Relaxed surfaces of AsScPt (F-43m)

Miller indices refer to the conventional cell with roughly a = 6.1 Å. A slab's termination, or an adsorbate's site, needn't be the most stable one. Unless it was free, the lattice is the bulk crystal's, which may come from another functional.

A (100) slab (10 As, 10 Pt and 10 Sc atoms), relaxed in r2SCAN:
30
Lattice="6.1312 0 0 0 6.1312 0 0 0 30.228" pbc="T T F"
Pt 1.533 4.598 8.064
As 6.055 0.076 8.95
As 3.142 2.989 8.95
Sc 3.235 0.169 9.023
Sc 5.962 2.897 9.023
Pt 1.533 1.533 10.554
Pt 4.598 4.598 10.556
Sc 3.061 3.069 12.045
Sc 0.005 6.127 12.045
As 3.071 0.005 12.054
As 6.126 3.061 12.054
Pt 4.598 1.533 13.578
Pt 1.533 4.598 13.583
Sc 3.066 0 15.114
As 6.13 0 15.114
Sc 0 3.066 15.114
As 3.066 3.066 15.114
Pt 1.533 1.533 16.645
Pt 4.598 4.598 16.65
Sc 0.005 0.004 18.183
Sc 3.061 3.062 18.183
As 6.126 3.071 18.174
As 3.071 6.126 18.174
Pt 4.598 1.533 19.672
Pt 1.533 4.598 19.674
Sc 5.962 3.234 21.205
Sc 3.235 5.962 21.205
As 3.142 3.142 21.278
As 6.055 6.055 21.278
Pt 1.533 1.533 22.164

A (100) slab (5 As, 5 Pt and 5 Sc atoms), relaxed in r2SCAN with the first 6 atoms held:
15
Lattice="4.3354 0 0 0 4.3354 0 0 0 28.6952" pbc="T T F"
As 0 0 12.048
Sc 2.168 2.168 12.048
Pt 0 2.168 13.581
Sc 0 0 15.114
As 2.168 2.168 15.114
Pt 2.168 0 16.647
Pt 0 2.168 7.727
As 2.168 2.168 8.855
Sc 0 0 9.051
Pt 2.168 0 10.555
As 0 0 18.166
Sc 2.168 2.168 18.186
Pt 0 2.168 19.68
Sc 0 0 21.196
As 2.168 2.168 21.269

A (110) slab (7 As, 7 Pt and 7 Sc atoms), relaxed in r2SCAN:
21
Lattice="4.3354 0 0 0 6.1312 0 0 0 27.9062" pbc="T T F"
As 0 6.089 7.376
Sc 0 3.106 7.483
Pt 2.168 1.556 7.617
As 2.168 3.102 9.597
Sc 2.168 6.123 9.597
Pt 0 4.555 9.655
As 0 0 11.785
Pt 2.168 1.534 11.784
Sc 0 3.049 11.797
Sc 2.168 0.007 13.953
As 2.168 3.075 13.953
Pt 0 4.598 13.953
As 0 0 16.121
Pt 2.168 1.534 16.122
Sc 0 3.049 16.109
As 2.168 3.102 18.309
Pt 0 4.555 18.252
Sc 2.168 6.123 18.309
Pt 2.168 1.556 20.289
Sc 0 3.106 20.423
As 0 6.089 20.531

A (111) slab (4 As, 4 Pt and 4 Sc atoms), relaxed in r2SCAN with the first 6 atoms held:
12
Lattice="4.3354 0 0 -2.1677 3.7546 0 0 0 27.2895" pbc="T T F"
Sc 2.168 1.252 10.99
Pt 0 0 11.875
As 0 2.503 12.76
Sc 0 0 14.53
Pt 0 2.503 15.415
As 2.168 1.252 16.3
Sc 0 2.503 7.522
Pt 2.168 1.252 8.314
As 0 0 9.217
Sc 0 2.503 18.097
Pt 2.168 1.252 18.935
As 0 0 19.576

A (331) slab (10 As, 10 Pt and 10 Sc atoms), relaxed in r2SCAN with the first 12 atoms held:
30
Lattice="4.3354 0 0 2.1677 9.4488 0 0 0 28.2626" pbc="T T F"
Sc 4.335 3.978 11.67
Pt 2.168 2.487 12.021
As 4.335 0.995 12.373
Sc 2.168 7.46 13.076
Pt 4.335 5.968 13.428
As 2.168 4.476 13.78
Sc 2.168 1.492 14.483
Pt 0 0 14.835
As 4.335 7.957 15.186
Sc 4.335 4.973 15.89
Pt 2.168 3.481 16.241
As 4.335 1.989 16.593
Sc 4.335 2.85 7.679
Pt 2.168 1.448 8.027
As 2.168 9.363 8.09
Sc 2.168 6.568 8.729
Pt 4.335 5.006 9.155
As 2.168 3.534 9.531
Sc 2.168 0.44 10.323
Pt 2.168 8.39 10.649
As 4.335 6.937 10.931
Sc 2.168 8.52 17.358
Pt 4.335 6.971 17.603
As 2.168 5.525 17.951
Sc 2.168 2.366 18.714
Pt 4.335 0.969 19.135
As 4.335 8.903 19.486
Sc 4.335 6.121 20.051
Pt 2.168 4.481 20.225
As 4.335 3.253 20.649
